Relaxed point defects in InScAgO4Au (P21/m)

Each is one defect in a periodic cell, named by the atoms that it adds and removes. Nearby atoms may have rearranged, and its site needn't be the most stable one. Unless it was free, the lattice is the bulk crystal's, which may come from another functional.

One interstitial O atom (Ag12Au12In12O49Sc12, charge -1, atomic moments summing to 0.9 μB), loosely relaxed in r2SCAN:
97
Lattice="-11.2567 0 0.0068 -5.6283 9.7817 0.0034 0.0075 0 -12.4334" pbc="T T T"
In -9.821 0.819 -12.378
In -4.192 0.827 -12.376
In -12.655 2.45 -12.424
In -12.65 5.713 -12.4
In -7.029 5.716 -12.396
O -7.925 0.829 -11.365
O -2.298 0.819 -11.356
O -13.566 4.075 -11.356
O -7.945 4.058 -11.412
O -13.568 7.352 -11.355
O -7.959 7.37 -11.406
O -10.78 2.466 -11.319
O -5.159 2.465 -11.32
O -10.763 5.715 -11.322
O -5.107 5.705 -11.34
O -10.785 8.968 -11.313
O -5.156 8.964 -11.319
Ag -7.901 0.849 -9.255
Ag -2.27 0.838 -9.254
Au -10.808 2.468 -9.264
Au -5.168 2.469 -9.262
Ag -8.088 3.853 -9.293
Au -10.795 5.725 -9.264
Au -4.891 5.677 -9.282
Ag -8.277 7.602 -9.284
Au -10.83 9 -9.261
Au -5.164 8.98 -9.264
Ag -13.603 4.12 -9.244
Ag -13.587 7.325 -9.248
O -6.97 5.904 -8.771
O -7.935 0.831 -7.163
O -2.303 0.852 -7.169
O -10.806 2.466 -7.232
O -5.163 2.481 -7.231
O -8.014 3.955 -7.169
O -10.796 5.738 -7.232
O -4.922 5.706 -7.248
O -13.554 7.369 -7.158
O -8.065 7.544 -7.156
O -10.814 9.002 -7.231
O -5.17 8.982 -7.234
O -13.549 4.09 -7.148
Sc -7.032 5.76 -6.668
Sc -4.191 0.847 -6.252
Sc -9.818 0.835 -6.25
Sc -12.662 2.47 -6.172
Sc -9.801 4.102 -6.184
Sc -12.661 5.729 -6.197
Sc -15.432 7.355 -6.166
Sc -12.672 8.997 -6.176
Sc -7.047 2.483 -6.137
Sc -4.175 4.101 -6.148
Sc -9.818 7.37 -6.146
Sc -7.054 8.993 -6.134
O -8.859 5.734 -5.322
O -6.087 7.308 -5.251
O -6.053 0.833 -5.157
O -8.943 2.434 -5.204
O -3.281 2.449 -5.219
O -6.079 4.147 -5.235
O -14.503 5.736 -5.178
O -14.548 9.002 -5.218
O -8.946 9.042 -5.184
O -11.679 0.846 -5.15
O -11.693 4.104 -5.148
O -11.714 7.362 -5.142
Au -6.075 4.136 -3.199
Ag -8.812 5.713 -3.226
Au -6.082 7.307 -3.207
Au -11.683 0.828 -3.127
Au -6.055 0.83 -3.135
Ag -8.961 2.423 -3.143
Ag -3.306 2.436 -3.144
Au -11.695 4.098 -3.127
Ag -14.511 5.729 -3.121
Au -11.706 7.353 -3.122
Ag -14.567 8.997 -3.141
Ag -8.953 9.039 -3.129
O -11.699 0.822 -1.082
O -6.067 0.821 -1.089
O -8.935 2.424 -1.062
O -11.708 4.086 -1.082
O -6.072 4.101 -1.132
O -8.904 5.713 -1.103
O -11.712 7.344 -1.08
O -6.075 7.331 -1.131
O -8.933 9.005 -1.055
O -3.289 2.442 -1.049
O -14.52 5.715 -1.045
O -14.548 8.979 -1.045
In -7.035 2.459 -0.041
In -9.818 4.088 -0.013
In -4.198 4.081 -0.005
In -15.457 7.343 0.008
In -9.823 7.34 -0.019
In -12.665 8.977 0.008
In -7.036 8.969 -0.027

One interstitial Ag atom (Ag13Au12In12O48Sc12, charge +1), relaxed in r2SCAN:
97
Lattice="-11.2567 0 0.0068 -5.6283 9.7817 0.0034 0.0075 0 -12.4334" pbc="T T T"
In -9.825 0.814 -12.425
In -4.188 0.816 -12.416
In -9.819 7.336 -12.415
O -7.938 0.811 -11.367
O -13.57 4.102 -11.357
O -7.942 4.053 -11.362
O -13.567 7.345 -11.364
O -2.315 0.817 -11.332
O -10.786 2.445 -11.326
O -5.164 2.45 -11.33
O -10.793 5.704 -11.328
O -5.159 5.706 -11.33
O -7.945 7.336 -11.333
O -10.798 8.969 -11.325
O -5.158 8.966 -11.331
Ag -7.94 0.745 -9.275
Ag -2.384 1.817 -9.26
Au -10.799 2.444 -9.287
Au -5.205 2.458 -9.291
Ag -7.951 3.674 -9.277
Ag -13.587 4.497 -9.272
Au -10.831 5.704 -9.289
Au -5.165 5.708 -9.292
Ag -8.001 6.355 -9.262
Ag -13.574 7.417 -9.272
Au -10.862 8.974 -9.291
Ag -8.032 8.978 -9.333
Au -5.165 8.965 -9.295
O -10.822 2.447 -7.264
O -5.194 2.45 -7.268
O -10.823 5.705 -7.265
O -5.194 5.706 -7.268
O -10.826 8.969 -7.271
O -5.192 8.967 -7.275
O -7.958 0.811 -7.196
O -2.331 0.82 -7.229
O -13.588 4.101 -7.198
O -7.96 4.052 -7.202
O -13.587 7.344 -7.194
O -7.961 7.333 -7.225
Sc -9.841 0.815 -6.241
Sc -4.206 0.816 -6.249
Sc -7.064 2.442 -6.18
Sc -1.436 2.445 -6.196
Sc -9.84 4.073 -6.237
Sc -4.211 4.08 -6.239
Sc -12.692 5.712 -6.178
Sc -7.066 5.708 -6.194
Sc -15.47 7.339 -6.237
Sc -9.835 7.337 -6.247
Sc -12.694 8.968 -6.183
Sc -7.068 8.967 -6.209
O -8.949 2.44 -5.255
O -3.315 2.449 -5.265
O -8.945 5.703 -5.262
O -3.321 5.714 -5.258
O -14.578 8.967 -5.253
O -8.943 8.967 -5.267
O -11.718 0.813 -5.192
O -6.076 0.812 -5.19
O -11.713 4.074 -5.186
O -6.085 4.079 -5.189
O -11.706 7.34 -5.188
O -6.09 7.338 -5.196
Au -11.713 0.815 -3.158
Au -6.067 0.815 -3.16
Ag -8.963 2.438 -3.166
Ag -3.317 2.447 -3.167
Au -11.706 4.072 -3.154
Au -6.078 4.08 -3.158
Ag -8.946 5.702 -3.165
Ag -3.335 5.714 -3.17
Au -11.697 7.338 -3.158
Au -6.086 7.337 -3.162
Ag -14.594 8.968 -3.164
Ag -8.945 8.967 -3.167
O -11.711 0.816 -1.107
O -6.068 0.813 -1.112
O -8.93 2.44 -1.069
O -3.295 2.448 -1.061
O -11.711 4.073 -1.107
O -6.081 4.079 -1.111
O -8.924 5.702 -1.059
O -3.302 5.712 -1.073
O -11.699 7.34 -1.11
O -6.083 7.337 -1.112
O -14.558 8.967 -1.065
O -8.923 8.967 -1.057
In -7.042 2.439 -0.043
In -1.415 2.446 -0.022
In -9.833 4.073 0.006
In -4.203 4.08 0.003
In -12.67 5.714 -0.039
In -7.043 5.706 -0.023
In -15.461 7.337 0.01
In -12.672 8.968 -0.034
In -7.04 8.968 -0.03

One interstitial Sc atom (Ag12Au12In12O48Sc13, charge +3), loosely relaxed in r2SCAN:
97
Lattice="-11.2567 0 0.0068 -5.6283 9.7817 0.0034 0.0075 0 -12.4334" pbc="T T T"
In -9.814 0.818 -12.387
In -4.198 0.847 -12.395
In -1.4 2.447 -12.411
In -7.029 2.451 -12.408
In -9.828 4.053 -12.397
In -4.186 4.08 -12.391
In -7.005 5.701 -12.401
In -15.438 7.339 -12.384
In -7.002 8.978 -12.395
O -13.521 7.34 -11.36
O -7.932 0.819 -11.347
O -2.329 0.79 -11.349
O -10.784 2.441 -11.294
O -5.159 2.459 -11.295
O -13.562 4.08 -11.344
O -7.961 4.11 -11.35
O -5.134 5.71 -11.296
O -16.388 8.968 -11.287
O -10.817 5.632 -11.238
O -7.871 7.339 -11.245
O -10.82 9.05 -11.236
Sc -9.813 7.342 -10.99
Ag -7.99 0.834 -9.253
Au -5.181 2.454 -9.25
Ag -2.359 4.059 -9.256
Au -5.142 5.67 -9.251
Ag -13.608 7.339 -9.258
Ag -2.3 0.827 -9.238
Au -10.808 2.443 -9.249
Ag -7.929 4.067 -9.238
Au -10.885 5.543 -9.182
Au -16.394 8.998 -9.242
Au -10.887 9.137 -9.181
Ag -7.518 7.333 -9.142
O -7.975 0.818 -7.172
O -2.34 0.81 -7.151
O -10.824 2.448 -7.223
O -5.197 2.436 -7.225
O -2.349 4.065 -7.175
O -10.826 5.692 -7.192
O -5.203 5.699 -7.227
O -13.617 7.333 -7.175
O -10.826 8.975 -7.191
O -5.202 8.967 -7.225
O -7.969 4.072 -7.149
O -7.978 7.333 -7.119
Sc -9.852 0.815 -6.219
Sc -4.218 0.828 -6.187
Sc -7.07 2.439 -6.175
Sc -1.442 2.445 -6.179
Sc -9.847 4.055 -6.188
Sc -4.224 4.069 -6.222
Sc -12.73 5.69 -6.191
Sc -7.067 5.693 -6.16
Sc -9.841 7.332 -6.18
Sc -4.228 7.332 -6.216
Sc -12.73 8.974 -6.189
Sc -7.067 8.971 -6.159
O -8.947 2.428 -5.204
O -3.318 2.455 -5.208
O -8.956 5.699 -5.2
O -3.33 5.703 -5.218
O -11.779 7.33 -5.178
O -14.586 8.961 -5.212
O -8.954 8.964 -5.197
O -11.711 0.823 -5.136
O -6.101 0.806 -5.144
O -11.731 4.076 -5.143
O -6.086 4.061 -5.139
O -6.099 7.332 -5.129
Ag -8.647 5.163 -3.195
Au -12.016 7.329 -3.197
Ag -8.613 9.502 -3.195
Au -6.063 0.811 -3.125
Au -11.657 0.854 -3.115
Ag -8.935 2.303 -3.135
Ag -3.313 2.585 -3.137
Au -6.038 4.04 -3.119
Au -11.7 4.079 -3.124
Ag -3.365 5.72 -3.149
Au -6.129 7.337 -3.108
Ag -14.621 8.947 -3.143
In -9.741 7.346 -1.986
O -11.698 0.826 -1.072
O -6.055 0.802 -1.079
O -11.686 4.095 -1.078
O -6.071 4.071 -1.077
O -3.302 5.716 -1.063
O -11.742 7.337 -1.123
O -6.115 7.34 -1.059
O -14.56 8.963 -1.055
O -8.909 2.446 -1.05
O -3.281 2.451 -1.049
O -8.911 5.715 -1.033
O -8.906 8.967 -1.025
In -12.677 5.695 -0.005
In -12.678 8.983 -0.008

One interstitial Sc atom (Ag12Au12In12O48Sc13, charge +1), loosely relaxed in r2SCAN:
97
Lattice="-11.2567 0 0.0068 -5.6283 9.7817 0.0034 0.0075 0 -12.4334" pbc="T T T"
In -9.823 0.81 -12.357
In -4.195 0.808 -12.383
In -7.034 2.44 -12.398
In -1.405 2.454 -12.398
In -9.824 4.086 -12.383
In -4.195 4.083 -12.359
In -12.66 5.714 -12.398
In -7.039 5.71 -12.374
In -12.66 8.961 -12.396
In -7.042 8.965 -12.374
In -15.449 7.337 -12.348
Sc -9.837 7.337 -12.122
O -7.937 0.809 -11.325
O -2.32 0.826 -11.335
O -5.153 2.439 -11.291
O -10.779 2.456 -11.288
O -13.564 4.086 -11.32
O -7.95 4.068 -11.335
O -5.162 5.703 -11.275
O -13.568 7.337 -11.313
O -7.956 7.339 -11.274
O -5.162 8.971 -11.276
O -10.79 5.698 -11.244
O -10.791 8.979 -11.244
Ag -7.937 0.798 -9.224
Ag -2.315 0.838 -9.229
Au -5.186 2.441 -9.241
Au -10.813 2.452 -9.239
Ag -13.562 4.093 -9.219
Ag -7.945 4.053 -9.229
Au -10.819 5.701 -9.206
Au -5.187 5.699 -9.23
Ag -13.565 7.337 -9.213
Ag -7.94 7.342 -9.185
Au -10.82 8.973 -9.204
Au -5.187 8.969 -9.231
O -10.835 2.442 -7.208
O -5.206 2.445 -7.211
O -10.843 5.709 -7.182
O -5.213 5.701 -7.206
O -10.843 8.962 -7.18
O -5.215 8.968 -7.207
O -7.974 0.804 -7.137
O -2.344 0.829 -7.141
O -7.973 4.059 -7.14
O -2.345 4.084 -7.139
O -13.602 7.335 -7.127
O -7.985 7.337 -7.111
Sc -9.858 0.808 -6.213
Sc -4.224 0.812 -6.21
Sc -7.08 2.436 -6.163
Sc -1.45 2.451 -6.165
Sc -9.853 4.076 -6.21
Sc -4.229 4.079 -6.214
Sc -9.856 7.335 -6.167
Sc -4.234 7.335 -6.214
Sc -12.714 5.709 -6.132
Sc -7.092 5.701 -6.145
Sc -12.714 8.96 -6.132
Sc -7.091 8.969 -6.14
O -8.96 2.417 -5.188
O -3.329 2.47 -5.189
O -8.958 5.683 -5.199
O -3.342 5.708 -5.194
O -14.598 8.96 -5.188
O -8.961 8.987 -5.196
O -6.101 0.819 -5.125
O -0.472 0.819 -5.127
O -11.726 4.07 -5.124
O -6.101 4.067 -5.125
O -11.753 7.335 -5.102
O -6.088 7.334 -5.139
Ag -3.273 0.226 -3.165
Ag -8.865 4.67 -3.167
Au -11.697 0.814 -3.097
Au -6.091 0.819 -3.106
Ag -8.947 2.009 -3.12
Ag -3.289 2.885 -3.122
Au -11.707 4.076 -3.104
Au -6.064 4.067 -3.103
Ag -3.333 5.794 -3.118
Au -11.719 7.336 -3.062
Au -6.042 7.337 -3.104
Ag -14.583 8.876 -3.112
In -8.883 7.337 -2.74
O -11.715 0.81 -1.055
O -6.077 0.81 -1.065
O -11.705 4.083 -1.062
O -6.084 4.082 -1.062
O -8.925 2.426 -1.04
O -3.293 2.467 -1.041
O -3.296 5.714 -1.028
O -8.952 5.802 -0.973
O -11.631 7.337 -0.999
O -6.074 7.338 -1.036
O -8.956 8.874 -0.973
O -14.551 8.96 -1.022

One interstitial Sc atom (Ag12Au12In12O48Sc13, charge +2, atomic moments summing to 0.9 μB), loosely relaxed in r2SCAN:
97
Lattice="-11.2567 0 0.0068 -5.6283 9.7817 0.0034 0.0075 0 -12.4334" pbc="T T T"
In -9.829 0.81 -12.352
In -4.203 0.81 -12.392
In -7.04 2.443 -12.394
In -1.412 2.451 -12.396
In -9.832 4.081 -12.393
In -4.199 4.082 -12.356
In -12.664 5.709 -12.401
In -7.04 5.708 -12.373
In -12.662 8.964 -12.403
In -7.041 8.967 -12.372
In -15.452 7.336 -12.34
Sc -9.844 7.338 -12.108
O -7.94 0.807 -11.329
O -2.339 0.812 -11.346
O -5.161 2.44 -11.292
O -10.788 2.453 -11.288
O -13.569 4.087 -11.323
O -7.968 4.082 -11.346
O -10.783 5.693 -11.257
O -5.166 5.708 -11.275
O -13.558 7.338 -11.321
O -7.961 7.337 -11.288
O -10.784 8.982 -11.256
O -5.166 8.964 -11.275
Ag -7.936 0.798 -9.224
Ag -2.331 0.826 -9.229
Au -5.189 2.442 -9.241
Au -10.816 2.452 -9.238
Ag -13.564 4.091 -9.218
Ag -7.96 4.069 -9.23
Au -10.811 5.694 -9.211
Au -5.192 5.706 -9.227
Ag -13.555 7.337 -9.212
Ag -7.921 7.336 -9.189
Au -10.813 8.976 -9.209
Au -5.19 8.966 -9.227
O -10.83 2.444 -7.205
O -5.201 2.442 -7.208
O -10.833 5.705 -7.183
O -5.21 5.707 -7.198
O -10.833 8.964 -7.181
O -5.211 8.961 -7.199
O -7.969 0.801 -7.134
O -2.348 0.816 -7.131
O -13.599 4.085 -7.128
O -7.976 4.07 -7.131
O -13.592 7.334 -7.119
O -7.979 7.335 -7.107
Sc -9.854 0.808 -6.212
Sc -4.225 0.815 -6.205
Sc -7.076 2.437 -6.166
Sc -1.448 2.449 -6.165
Sc -9.852 4.071 -6.204
Sc -4.225 4.077 -6.213
Sc -9.855 7.334 -6.187
Sc -4.224 7.334 -6.211
Sc -12.708 5.703 -6.136
Sc -7.084 5.699 -6.149
Sc -12.709 8.964 -6.135
Sc -7.083 8.97 -6.145
O -8.955 2.418 -5.185
O -3.327 2.468 -5.186
O -8.956 5.706 -5.159
O -3.335 5.712 -5.182
O -14.592 8.956 -5.175
O -8.956 8.96 -5.154
O -6.095 0.817 -5.122
O -0.467 0.817 -5.123
O -11.723 4.069 -5.12
O -6.099 4.067 -5.121
O -11.731 7.333 -5.085
O -6.097 7.334 -5.114
Ag -3.248 0.229 -3.18
Ag -8.868 4.685 -3.173
Au -11.689 0.819 -3.095
Au -6.082 0.817 -3.106
Ag -8.932 2.026 -3.12
Ag -3.308 2.881 -3.121
Au -11.713 4.073 -3.104
Au -6.064 4.065 -3.102
Ag -3.338 5.795 -3.117
Au -11.659 7.334 -3.06
Au -6.106 7.34 -3.095
Ag -14.598 8.882 -3.109
In -8.9 7.347 -2.719
O -11.719 0.808 -1.056
O -6.078 0.81 -1.069
O -11.708 4.083 -1.065
O -6.09 4.084 -1.063
O -8.928 2.428 -1.043
O -3.3 2.463 -1.044
O -3.304 5.721 -1.036
O -8.951 5.827 -1.025
O -11.619 7.335 -1.012
O -6.094 7.338 -1.048
O -8.952 8.848 -1.023
O -14.56 8.953 -1.029

One interstitial Au atom (Ag12Au13In12O48Sc12, charge +1), loosely relaxed in r2SCAN:
97
Lattice="-11.2567 0 0.0068 -5.6283 9.7817 0.0034 0.0075 0 -12.4334" pbc="T T T"
In -9.832 0.914 -12.393
In -4.214 0.909 -12.415
In -9.835 4.177 -12.405
In -4.213 4.168 -12.408
In -15.467 7.431 -12.402
In -9.85 7.434 -12.397
O -2.329 0.915 -11.36
O -7.965 0.911 -11.298
O -10.811 2.547 -11.308
O -5.175 2.539 -11.312
O -13.586 4.154 -11.344
O -7.959 4.191 -11.338
O -10.809 5.801 -11.309
O -5.176 5.802 -11.313
O -13.593 7.419 -11.33
O -7.96 7.457 -11.301
O -16.441 9.062 -11.307
O -10.808 9.063 -11.31
Ag -2.314 0.871 -9.264
Ag -8.025 2.109 -9.256
Au -5.169 2.533 -9.271
Au -10.848 2.552 -9.268
Ag -2.313 3.886 -9.261
Au -10.818 5.791 -9.265
Au -5.169 5.791 -9.268
Au -7.946 7.543 -9.27
Au -10.806 9.056 -9.27
Au -5.213 9.055 -9.275
Ag -13.656 9.262 -9.263
Ag -7.97 4.744 -9.246
Ag -13.611 6.639 -9.25
O -7.944 0.902 -7.224
O -2.314 0.907 -7.18
O -10.806 2.543 -7.245
O -5.174 2.529 -7.248
O -13.57 4.143 -7.174
O -7.942 4.182 -7.17
O -10.809 5.79 -7.239
O -5.173 5.79 -7.24
O -13.575 7.406 -7.179
O -7.942 7.441 -7.236
O -16.435 9.051 -7.245
O -10.812 9.056 -7.247
Sc -9.814 0.905 -6.239
Sc -4.194 0.899 -6.224
Sc -12.676 2.531 -6.159
Sc -7.05 2.524 -6.182
Sc -9.821 4.169 -6.211
Sc -4.193 4.155 -6.226
Sc -12.682 5.791 -6.164
Sc -7.038 5.784 -6.16
Sc -15.448 7.419 -6.213
Sc -9.841 7.428 -6.231
Sc -12.683 9.054 -6.18
Sc -7.04 9.074 -6.177
O -11.686 0.9 -5.17
O -6.074 0.898 -5.173
O -8.926 2.529 -5.248
O -3.305 2.524 -5.238
O -11.693 4.163 -5.161
O -6.07 4.157 -5.17
O -14.563 5.784 -5.233
O -8.924 5.821 -5.248
O -11.697 7.426 -5.17
O -6.083 7.43 -5.175
O -8.925 9.041 -5.25
O -14.557 9.058 -5.245
Ag -8.944 2.528 -3.152
Ag -3.339 2.532 -3.155
Ag -8.949 5.831 -3.152
Ag -3.329 5.785 -3.153
Ag -8.947 9.042 -3.153
Au -11.694 0.908 -3.138
Au -6.086 0.906 -3.139
Au -11.7 4.169 -3.133
Au -6.083 4.162 -3.136
Au -11.706 7.437 -3.136
Au -6.092 7.434 -3.139
Ag -14.568 9.069 -3.148
O -11.712 0.913 -1.092
O -6.103 0.908 -1.088
O -3.32 2.537 -1.058
O -11.718 4.176 -1.089
O -6.101 4.168 -1.088
O -11.729 7.435 -1.088
O -6.107 7.434 -1.086
O -8.94 2.545 -1.044
O -14.577 5.795 -1.048
O -8.938 5.823 -1.042
O -14.572 9.064 -1.04
O -8.941 9.052 -1.044
In -12.688 2.54 -0.022
In -7.064 2.539 0.002
In -12.693 5.799 -0.011
In -7.058 5.806 -0.006
In -12.695 9.061 0.002
In -7.057 9.074 -0.013

One interstitial In atom (Ag12Au12In13O48Sc12, charge +3), loosely relaxed in r2SCAN:
97
Lattice="-11.2567 0 0.0068 -5.6283 9.7817 0.0034 0.0075 0 -12.4334" pbc="T T T"
In -4.189 0.816 -12.414
In -7.027 5.711 -12.412
In -9.815 7.344 -12.394
O -7.927 0.8 -11.357
O -13.569 4.097 -11.354
O -7.941 4.058 -11.351
O -13.555 7.35 -11.354
O -10.78 2.447 -11.327
O -5.151 2.452 -11.328
O -10.784 5.706 -11.325
O -5.155 5.711 -11.326
O -10.789 8.973 -11.305
O -5.17 8.971 -11.318
O -2.316 0.727 -11.248
O -7.95 7.465 -11.178
Ag -7.908 0.67 -9.284
Ag -2.376 1.827 -9.276
Au -10.78 2.453 -9.296
Au -5.178 2.463 -9.292
Ag -7.943 3.498 -9.283
Ag -13.586 4.49 -9.281
Au -10.833 5.7 -9.29
Au -5.153 5.707 -9.297
Ag -8.018 6.116 -9.267
Ag -13.53 7.41 -9.279
Au -10.75 8.977 -9.289
Au -5.241 8.979 -9.292
In -7.993 8.878 -9.218
O -7.955 7.503 -7.398
O -2.311 0.709 -7.327
O -10.778 2.462 -7.278
O -5.158 2.455 -7.269
O -10.794 5.718 -7.27
O -5.154 5.711 -7.282
O -10.787 8.983 -7.285
O -5.192 8.979 -7.281
O -7.928 0.807 -7.219
O -13.557 4.109 -7.215
O -7.925 4.059 -7.222
O -13.558 7.357 -7.213
Sc -9.805 0.834 -6.246
Sc -4.191 0.826 -6.231
Sc -12.646 2.47 -6.232
Sc -7.032 2.45 -6.186
Sc -9.802 4.09 -6.231
Sc -4.172 4.083 -6.229
Sc -12.662 5.717 -6.178
Sc -7.012 5.689 -6.234
Sc -15.436 7.34 -6.243
Sc -9.827 7.351 -6.243
Sc -12.679 8.975 -6.168
Sc -7.018 8.984 -6.075
O -3.252 2.43 -5.295
O -8.914 2.45 -5.264
O -3.29 5.724 -5.264
O -8.874 5.757 -5.31
O -14.566 8.975 -5.262
O -8.918 8.97 -5.26
O -6.049 0.817 -5.196
O -11.697 0.852 -5.199
O -11.685 4.068 -5.202
O -6.063 4.105 -5.204
O -6.082 7.317 -5.21
O -11.673 7.352 -5.196
Au -11.707 0.844 -3.157
Au -6.045 0.82 -3.16
Ag -8.932 2.445 -3.171
Ag -3.258 2.416 -3.171
Au -11.686 4.073 -3.162
Au -6.068 4.1 -3.163
Ag -3.306 5.723 -3.172
Ag -8.875 5.756 -3.171
Au -11.665 7.344 -3.158
Au -6.092 7.316 -3.161
Ag -14.592 8.972 -3.164
Ag -8.959 8.967 -3.157
O -11.714 0.833 -1.102
O -6.063 0.812 -1.111
O -8.918 2.442 -1.07
O -11.7 4.073 -1.112
O -6.078 4.09 -1.113
O -3.293 5.714 -1.073
O -11.685 7.345 -1.108
O -6.096 7.322 -1.098
O -14.572 8.967 -1.06
O -3.265 2.42 -1.042
O -8.886 5.747 -1.027
O -8.921 8.964 -1.044
In -12.673 8.966 -0.055
In -7.025 8.973 -0.088
In -9.823 0.824 0.005
In -12.66 2.448 0.007
In -7.033 2.445 -0.049
In -9.82 4.082 -0.016
In -4.197 4.077 -0.021
In -12.661 5.713 -0.048
In -15.453 7.334 0.01

One interstitial In atom (Ag12Au12In13O48Sc12, charge +1), relaxed in r2SCAN:
97
Lattice="-11.2567 0 0.0068 -5.6283 9.7817 0.0034 0.0075 0 -12.4334" pbc="T T T"
In -9.821 0.816 -12.399
In -4.204 0.82 -12.424
In -1.415 2.45 -12.415
In -9.83 4.072 -12.403
In -4.2 4.083 -12.401
In -7.041 5.704 -12.416
In -15.451 7.337 -12.396
In -9.83 7.335 -12.421
O -7.94 0.811 -11.345
O -2.318 0.77 -11.345
O -10.793 2.445 -11.298
O -5.164 2.447 -11.305
O -13.576 4.105 -11.319
O -7.951 4.05 -11.327
O -10.789 5.71 -11.306
O -5.164 5.71 -11.298
O -13.57 7.344 -11.342
O -7.942 7.385 -11.343
O -10.805 8.968 -11.325
O -5.178 8.969 -11.342
In -8.027 8.966 -9.542
Ag -7.939 0.724 -9.255
Au -10.81 2.446 -9.258
Au -5.209 2.456 -9.265
Au -10.832 5.703 -9.266
Au -5.171 5.703 -9.26
Ag -13.57 7.429 -9.252
Au -10.864 8.967 -9.262
Au -5.162 8.97 -9.28
Ag -2.399 1.862 -9.196
Ag -7.979 3.627 -9.247
Ag -13.582 4.52 -9.24
Ag -7.994 6.287 -9.201
O -7.951 0.812 -7.177
O -2.329 0.827 -7.174
O -10.821 2.452 -7.238
O -5.19 2.454 -7.243
O -13.587 4.102 -7.173
O -7.96 4.053 -7.18
O -10.819 5.703 -7.243
O -5.188 5.702 -7.242
O -13.58 7.343 -7.174
O -7.954 7.329 -7.175
O -10.832 8.969 -7.229
O -5.177 8.969 -7.245
Sc -9.835 0.813 -6.228
Sc -4.201 0.817 -6.225
Sc -7.061 2.443 -6.16
Sc -1.435 2.446 -6.161
Sc -9.84 4.071 -6.206
Sc -4.212 4.084 -6.205
Sc -12.688 5.713 -6.155
Sc -7.064 5.709 -6.162
Sc -15.462 7.342 -6.224
Sc -9.83 7.337 -6.227
Sc -12.686 8.968 -6.155
Sc -7.061 8.969 -6.168
O -11.705 0.818 -5.173
O -6.078 0.819 -5.166
O -8.944 2.438 -5.235
O -3.316 2.457 -5.236
O -11.711 4.078 -5.155
O -6.085 4.077 -5.158
O -8.944 5.697 -5.236
O -3.315 5.717 -5.237
O -11.703 7.335 -5.163
O -6.077 7.336 -5.179
O -14.571 8.969 -5.234
O -8.94 8.966 -5.246
Au -6.064 7.31 -3.156
Ag -8.995 8.965 -3.17
Au -11.693 0.842 -3.15
Au -6.08 0.826 -3.14
Ag -8.952 2.437 -3.148
Ag -3.319 2.465 -3.146
Au -11.708 4.073 -3.123
Au -6.081 4.077 -3.126
Ag -8.946 5.689 -3.146
Ag -3.323 5.716 -3.15
Au -11.709 7.329 -3.136
Ag -14.585 8.966 -3.15
O -6.085 0.823 -1.096
O -11.697 0.852 -1.106
O -11.715 4.07 -1.075
O -6.086 4.082 -1.077
O -11.714 7.332 -1.091
O -6.068 7.304 -1.111
O -14.56 8.967 -1.051
O -8.95 8.968 -1.08
O -8.932 2.443 -1.047
O -3.294 2.457 -1.038
O -8.921 5.698 -1.038
O -3.303 5.71 -1.048
In -7.027 8.969 -0.157
In -7.046 2.443 -0.014
In -12.675 5.71 -0.01
In -12.678 8.97 -0.019

One interstitial In atom (Ag12Au12In13O48Sc12, charge +2, atomic moments summing to 0.9 μB), relaxed in r2SCAN:
97
Lattice="-11.2567 0 0.0068 -5.6283 9.7817 0.0034 0.0075 0 -12.4334" pbc="T T T"
In -9.812 0.822 -12.423
In -4.187 0.824 -12.429
In -15.442 7.341 -12.42
In -9.815 7.342 -12.413
O -7.925 0.809 -11.359
O -13.565 4.104 -11.358
O -7.939 4.056 -11.354
O -13.556 7.349 -11.356
O -2.307 0.795 -11.33
O -10.781 2.453 -11.33
O -5.151 2.457 -11.331
O -10.782 5.707 -11.327
O -5.152 5.713 -11.329
O -7.938 7.391 -11.274
O -10.79 8.976 -11.323
O -5.158 8.974 -11.327
Ag -7.914 0.677 -9.28
Ag -2.37 1.767 -9.283
Au -10.785 2.452 -9.295
Au -5.176 2.463 -9.293
Ag -7.954 3.519 -9.282
Ag -13.574 4.449 -9.28
Au -10.827 5.703 -9.29
Au -5.152 5.709 -9.297
Ag -8.001 6.146 -9.28
Ag -13.539 7.4 -9.274
Au -10.788 8.975 -9.285
Au -5.197 8.976 -9.284
In -7.994 8.842 -9.242
O -10.785 2.459 -7.274
O -5.16 2.455 -7.27
O -10.794 5.717 -7.268
O -5.158 5.714 -7.279
O -7.94 7.424 -7.301
O -10.795 8.98 -7.264
O -5.18 8.979 -7.26
O -7.928 0.81 -7.209
O -2.304 0.77 -7.249
O -13.561 4.108 -7.213
O -7.932 4.06 -7.22
O -13.558 7.354 -7.201
Sc -9.807 0.829 -6.246
Sc -4.186 0.828 -6.232
Sc -12.659 2.461 -6.219
Sc -7.034 2.451 -6.186
Sc -9.809 4.084 -6.233
Sc -4.181 4.088 -6.233
Sc -12.664 5.716 -6.179
Sc -7.028 5.706 -6.228
Sc -15.437 7.345 -6.243
Sc -9.82 7.346 -6.238
Sc -12.671 8.974 -6.169
Sc -7.022 8.984 -6.084
O -8.915 2.451 -5.261
O -3.27 2.45 -5.279
O -8.893 5.733 -5.288
O -3.291 5.722 -5.262
O -14.557 8.975 -5.255
O -8.922 8.97 -5.251
O -11.685 0.849 -5.189
O -6.053 0.824 -5.191
O -11.687 4.075 -5.197
O -6.066 4.101 -5.204
O -11.678 7.344 -5.189
O -6.069 7.321 -5.198
Au -11.688 0.842 -3.156
Au -6.054 0.824 -3.16
Ag -8.932 2.443 -3.169
Ag -3.283 2.45 -3.174
Au -11.688 4.076 -3.161
Au -6.068 4.094 -3.166
Ag -8.898 5.728 -3.17
Ag -3.307 5.724 -3.172
Au -11.676 7.339 -3.157
Au -6.07 7.322 -3.16
Ag -14.576 8.973 -3.163
Ag -8.962 8.964 -3.158
O -11.697 0.832 -1.11
O -6.066 0.818 -1.114
O -8.917 2.442 -1.07
O -3.282 2.449 -1.063
O -11.7 4.08 -1.112
O -6.077 4.089 -1.117
O -3.291 5.72 -1.073
O -11.691 7.344 -1.11
O -6.079 7.331 -1.107
O -14.556 8.971 -1.062
O -8.921 8.967 -1.057
O -8.902 5.725 -1.048
In -7.025 8.977 -0.079
In -7.032 2.447 -0.046
In -12.663 2.455 -0.018
In -9.821 4.079 -0.009
In -4.198 4.086 -0.014
In -12.662 5.718 -0.041
In -7.035 5.71 -0.005
In -12.667 8.97 -0.043
